Relaxed structures from a DFT study of interstitial F at the coherent twin boundary on (111) in Ru (Fm-3m)

They can include metastable forms and reference structures, such as a clean host or a free molecule. Learned potentials proposed many of the starting structures, and made any amorphous part.

A guest at one site (FRu192), relaxed in r2SCAN:
193
Lattice="8.0305 -4.6364 0 0 9.2729 0 0 0 34.8831" pbc="T T T"
Ru 6.648 -2.282 0.045
Ru 0.024 0.014 0.044
Ru 5.329 0.014 0.044
Ru 7.977 0.019 0.045
Ru 6.736 2.355 0.045
Ru 2.677 4.608 0.044
Ru 5.407 4.655 0.045
Ru 1.348 6.898 0.045
Ru 4.005 6.898 0.045
F 2.677 1.545 0.621
Ru 5.354 -3.091 2.224
Ru 1.336 -0.77 2.243
Ru 4.017 -0.77 2.243
Ru 6.677 -0.764 2.243
Ru 0.001 1.542 2.243
Ru 5.352 1.542 2.243
Ru 1.342 3.863 2.243
Ru 4.012 3.863 2.243
Ru 6.707 3.872 2.243
Ru 0 6.182 2.224
Ru 2.677 6.164 2.243
Ru 2.677 1.545 2.604
Ru 5.362 -1.537 4.417
Ru 8.021 -1.541 4.421
Ru 6.689 0.761 4.417
Ru 5.363 3.096 4.421
Ru 8.022 3.099 4.417
Ru 1.35 5.412 4.417
Ru 4.004 5.412 4.417
Ru 6.695 5.398 4.417
Ru 2.677 7.717 4.421
Ru 1.292 0.746 4.47
Ru 4.061 0.746 4.47
Ru 2.677 3.144 4.47
Ru 4.017 -2.315 6.646
Ru 6.694 -2.322 6.646
Ru 6.69 2.314 6.646
Ru 0.004 4.637 6.646
Ru 5.35 4.637 6.646
Ru 1.336 6.957 6.646
Ru 2.677 -0.004 6.665
Ru 5.367 -0.008 6.673
Ru 1.335 2.32 6.665
Ru 4.018 2.32 6.665
Ru 8.017 4.628 6.673
Ru 2.677 4.652 6.673
Ru 5.354 -3.091 8.783
Ru 8.028 -3.091 8.79
Ru 4.016 -0.775 8.79
Ru 6.696 -0.775 8.786
Ru 2.677 1.545 8.787
Ru 5.356 1.545 8.79
Ru 1.337 3.865 8.79
Ru 4.017 3.865 8.79
Ru 6.688 3.861 8.786
Ru 0 6.182 8.783
Ru 2.677 6.186 8.786
Ru 1.337 8.498 8.79
Ru 6.689 -2.319 10.919
Ru 2.677 0.001 10.922
Ru 5.354 -0.001 10.92
Ru 8.03 0.003 10.919
Ru 1.34 2.317 10.922
Ru 4.014 2.317 10.922
Ru 6.695 2.317 10.919
Ru 2.677 4.637 10.92
Ru 5.354 4.639 10.919
Ru 1.336 6.952 10.919
Ru 4.017 6.952 10.919
Ru -0.001 9.272 10.92
Ru 6.693 -3.864 13.14
Ru 2.677 -1.546 13.14
Ru 5.353 -1.545 13.14
Ru 1.338 0.772 13.14
Ru 4.016 0.772 13.14
Ru 6.691 0.773 13.14
Ru 0 3.091 13.14
Ru 2.677 3.091 13.14
Ru 5.354 3.091 13.14
Ru 1.338 5.408 13.14
Ru 4.015 5.408 13.14
Ru 0.001 7.728 13.14
Ru 5.354 -3.091 15.3
Ru 1.338 -0.773 15.301
Ru 4.015 -0.773 15.301
Ru 6.692 -0.773 15.3
Ru 0 1.545 15.301
Ru 2.677 1.545 15.302
Ru 5.354 1.545 15.301
Ru 1.338 3.864 15.301
Ru 4.015 3.864 15.301
Ru 6.692 3.864 15.3
Ru 0 6.182 15.3
Ru 2.677 6.181 15.3
Ru 4.015 -2.318 17.486
Ru 6.692 -2.319 17.486
Ru 0 0 17.486
Ru 2.677 0 17.486
Ru 5.354 0 17.486
Ru 1.338 2.318 17.486
Ru 4.015 2.318 17.486
Ru 6.692 2.318 17.486
Ru 0 4.636 17.486
Ru 2.677 4.636 17.486
Ru 5.353 4.636 17.486
Ru 1.338 6.955 17.486
Ru 6.692 -3.864 19.671
Ru 5.354 -1.546 19.671
Ru 1.338 0.772 19.671
Ru 4.015 0.772 19.671
Ru 6.692 0.772 19.671
Ru -0.001 3.091 19.672
Ru 2.677 3.091 19.671
Ru 5.354 3.091 19.672
Ru 1.338 5.409 19.671
Ru 4.015 5.409 19.671
Ru 0 7.727 19.671
Ru 2.677 7.726 19.672
Ru 5.354 -3.091 21.832
Ru 1.338 -0.773 21.832
Ru 4.015 -0.773 21.832
Ru 6.692 -0.773 21.831
Ru 0 1.545 21.832
Ru 2.677 1.545 21.832
Ru 5.353 1.545 21.832
Ru 1.339 3.863 21.832
Ru 4.015 3.863 21.832
Ru 6.692 3.863 21.831
Ru 0 6.182 21.832
Ru 2.677 6.182 21.831
Ru 2.677 -0.001 24.05
Ru 1.338 2.318 24.05
Ru 4.015 2.318 24.05
Ru 4.015 -2.319 24.053
Ru 6.692 -2.318 24.053
Ru 0.001 0 24.051
Ru 5.353 0 24.051
Ru 6.692 2.318 24.053
Ru 0 4.636 24.053
Ru 2.677 4.635 24.051
Ru 5.354 4.636 24.053
Ru 1.339 6.954 24.053
Ru 6.692 -3.864 26.183
Ru 2.677 -1.545 26.187
Ru 5.353 -1.546 26.183
Ru 1.34 0.773 26.184
Ru 4.014 0.773 26.184
Ru 6.692 0.773 26.183
Ru 0.001 3.09 26.187
Ru 2.677 3.089 26.184
Ru 5.353 3.09 26.187
Ru 1.338 5.409 26.183
Ru 4.015 5.409 26.183
Ru 0 7.727 26.183
Ru 4.015 -2.319 28.316
Ru 6.692 -2.318 28.316
Ru 2.677 -0.001 28.318
Ru 5.357 -0.002 28.311
Ru 1.338 2.318 28.318
Ru 4.015 2.318 28.318
Ru 6.692 2.318 28.316
Ru 0 4.636 28.316
Ru 2.677 4.64 28.311
Ru 5.354 4.636 28.316
Ru 8.027 4.634 28.311
Ru 1.339 6.954 28.316
Ru 1.343 -0.776 30.538
Ru 4.011 -0.776 30.538
Ru 6.665 -0.758 30.524
Ru 2.677 1.545 30.549
Ru -0.001 1.55 30.538
Ru 5.354 1.55 30.538
Ru 1.334 3.861 30.538
Ru 4.02 3.861 30.538
Ru 6.719 3.879 30.524
Ru 2.677 6.151 30.524
Ru 5.354 -3.091 30.553
Ru 0 6.182 30.553
Ru 6.692 -3.853 32.705
Ru 5.344 -1.552 32.705
Ru 8.007 -1.532 32.66
Ru 1.34 0.773 32.709
Ru 4.013 0.773 32.709
Ru 6.692 0.784 32.705
Ru 2.677 3.089 32.709
Ru 5.377 3.104 32.66
Ru 1.329 5.403 32.705
Ru 4.025 5.403 32.705
Ru 0.009 7.721 32.705
Ru 2.677 7.7 32.66
Ru 2.677 -0.312 34.786
Ru 1.069 2.474 34.786
Ru 4.285 2.474 34.786

A guest at one site (FRu192), relaxed in r2SCAN:
193
Lattice="8.0305 -4.6364 0 0 9.2729 0 0 0 34.8831" pbc="T T T"
Ru 4.021 -2.32 0.047
Ru 6.695 -2.32 0.034
Ru 5.358 -0.004 0.047
Ru 4.012 2.316 0.034
Ru 6.686 2.316 0.047
Ru 0.001 4.642 0.047
Ru 2.675 4.642 0.047
Ru 5.349 4.632 0.047
Ru 1.338 6.958 0.034
F 1.338 0.773 1.085
Ru 5.35 -3.089 2.228
Ru 4.012 -0.771 2.242
Ru 6.688 -0.771 2.228
Ru 5.357 1.548 2.228
Ru 1.338 3.86 2.242
Ru 4.019 3.866 2.228
Ru 6.695 3.866 2.242
Ru 0 6.177 2.228
Ru 2.676 6.177 2.228
Ru 7.876 -3.002 2.389
Ru 2.831 1.635 2.389
Ru 1.338 8.322 2.389
Ru 2.696 -1.543 4.426
Ru 5.339 -1.537 4.434
Ru 1.338 0.773 4.441
Ru 4.023 0.754 4.426
Ru 6.692 0.773 4.432
Ru 0.012 3.106 4.426
Ru 2.664 3.106 4.426
Ru 5.368 3.099 4.434
Ru 8.011 3.094 4.426
Ru 1.338 5.392 4.434
Ru 4.015 5.409 4.432
Ru 6.685 5.39 4.426
Ru 6.692 -2.318 6.658
Ru 2.678 -0.001 6.65
Ru 5.369 -0.004 6.656
Ru 8.026 0.015 6.656
Ru 1.338 2.319 6.65
Ru 4.015 2.318 6.658
Ru 6.681 2.307 6.656
Ru 5.338 4.632 6.656
Ru 8.029 4.636 6.65
Ru 2.681 4.652 6.656
Ru 4.026 6.943 6.656
Ru 1.338 6.954 6.658
Ru 5.354 -3.091 8.786
Ru 1.338 -0.772 8.784
Ru 4.014 -0.772 8.786
Ru 6.692 -0.774 8.786
Ru 0 1.545 8.784
Ru 2.676 1.545 8.784
Ru 5.353 1.545 8.786
Ru 1.338 3.863 8.786
Ru 4.015 3.863 8.786
Ru 6.693 3.864 8.786
Ru 0 6.182 8.786
Ru 2.676 6.182 8.786
Ru 4.015 -2.316 10.917
Ru 6.691 -2.318 10.92
Ru 2.679 -0.001 10.919
Ru 5.351 -0.001 10.917
Ru 1.338 2.321 10.919
Ru 4.016 2.318 10.92
Ru 6.692 2.321 10.917
Ru 0.002 4.635 10.917
Ru 2.674 4.635 10.917
Ru 5.356 4.635 10.917
Ru 8.028 4.635 10.919
Ru 1.338 6.954 10.92
Ru 6.692 -3.863 13.138
Ru 5.354 -1.546 13.139
Ru 8.029 -1.546 13.138
Ru 1.338 0.773 13.14
Ru 4.015 0.774 13.138
Ru 6.692 0.773 13.138
Ru 2.678 3.09 13.138
Ru 5.353 3.09 13.139
Ru 1.338 5.41 13.139
Ru 4.015 5.409 13.138
Ru 0.001 7.727 13.138
Ru 2.675 7.727 13.138
Ru 1.338 -0.772 15.3
Ru 4.015 -0.773 15.3
Ru 6.692 -0.772 15.299
Ru 0 1.545 15.3
Ru 2.676 1.545 15.3
Ru 5.354 1.545 15.299
Ru 8.03 1.545 15.299
Ru 1.338 3.864 15.3
Ru 4.015 3.864 15.299
Ru 6.692 3.863 15.3
Ru 2.677 6.182 15.299
Ru 5.353 6.181 15.299
Ru 4.015 -2.318 17.485
Ru 6.692 -2.318 17.485
Ru 0 0 17.485
Ru 2.676 0 17.485
Ru 5.353 0 17.485
Ru 1.338 2.318 17.485
Ru 4.015 2.318 17.485
Ru 6.692 2.318 17.485
Ru 0 4.636 17.485
Ru 2.677 4.636 17.485
Ru 5.354 4.636 17.485
Ru 1.338 6.955 17.485
Ru 6.692 -3.864 19.671
Ru 2.677 -1.546 19.671
Ru 5.354 -1.546 19.67
Ru 1.338 0.773 19.669
Ru 4.015 0.772 19.671
Ru 6.692 0.773 19.67
Ru 0 3.091 19.671
Ru 2.677 3.091 19.671
Ru 5.353 3.091 19.67
Ru 1.338 5.409 19.67
Ru 4.015 5.409 19.67
Ru 0 7.727 19.671
Ru 5.354 -3.091 21.832
Ru 1.338 -0.773 21.832
Ru 4.015 -0.773 21.831
Ru 6.692 -0.773 21.832
Ru 0 1.546 21.832
Ru 2.677 1.546 21.832
Ru 5.353 1.546 21.832
Ru 1.338 3.863 21.831
Ru 4.015 3.863 21.832
Ru 6.692 3.864 21.831
Ru 0 6.182 21.832
Ru 2.676 6.182 21.832
Ru 6.692 -2.318 24.05
Ru 4.016 2.318 24.05
Ru 1.338 6.954 24.05
Ru 4.015 -2.319 24.052
Ru 0.001 0.001 24.051
Ru 2.676 0.001 24.051
Ru 5.354 0 24.052
Ru 1.338 2.317 24.051
Ru 6.692 2.318 24.052
Ru -0.001 4.637 24.052
Ru 2.677 4.637 24.052
Ru 5.353 4.637 24.052
Ru 6.693 -3.863 26.185
Ru 2.676 -1.545 26.185
Ru 5.354 -1.546 26.184
Ru 1.338 0.773 26.185
Ru 4.014 0.773 26.185
Ru 6.692 0.773 26.181
Ru 0 3.09 26.185
Ru 2.677 3.09 26.185
Ru 5.353 3.091 26.184
Ru 1.338 5.409 26.184
Ru 4.015 5.409 26.181
Ru 0.001 7.728 26.185
Ru 4.016 -2.315 28.317
Ru 6.695 -2.32 28.315
Ru 2.678 -0.001 28.319
Ru 5.351 -0.002 28.317
Ru 1.338 2.319 28.319
Ru 4.012 2.316 28.315
Ru 6.691 2.321 28.317
Ru 0.003 4.635 28.317
Ru 2.674 4.635 28.317
Ru 5.356 4.634 28.317
Ru 8.03 4.636 28.319
Ru 1.338 6.958 28.315
Ru 8.025 -3.088 30.539
Ru 4.016 -0.774 30.53
Ru 6.681 -0.765 30.536
Ru 2.682 1.548 30.539
Ru 8.028 1.532 30.536
Ru 5.366 1.55 30.536
Ru 1.338 3.865 30.53
Ru 4.026 3.872 30.536
Ru 6.691 3.863 30.53
Ru 2.679 6.168 30.536
Ru 5.341 6.187 30.536
Ru 1.338 8.494 30.539
Ru 6.687 -3.844 32.705
Ru 5.371 -1.556 32.696
Ru 8.011 -1.551 32.705
Ru 1.338 0.773 32.691
Ru 4.02 0.793 32.705
Ru 6.692 0.773 32.699
Ru 2.696 3.085 32.705
Ru 5.336 3.081 32.696
Ru 1.338 5.43 32.696
Ru 4.015 5.409 32.699
Ru 0.015 7.713 32.705
Ru 2.662 7.713 32.705
Ru 2.849 -0.1 34.764
Ru 1.338 2.517 34.764
Ru 7.858 4.537 34.764
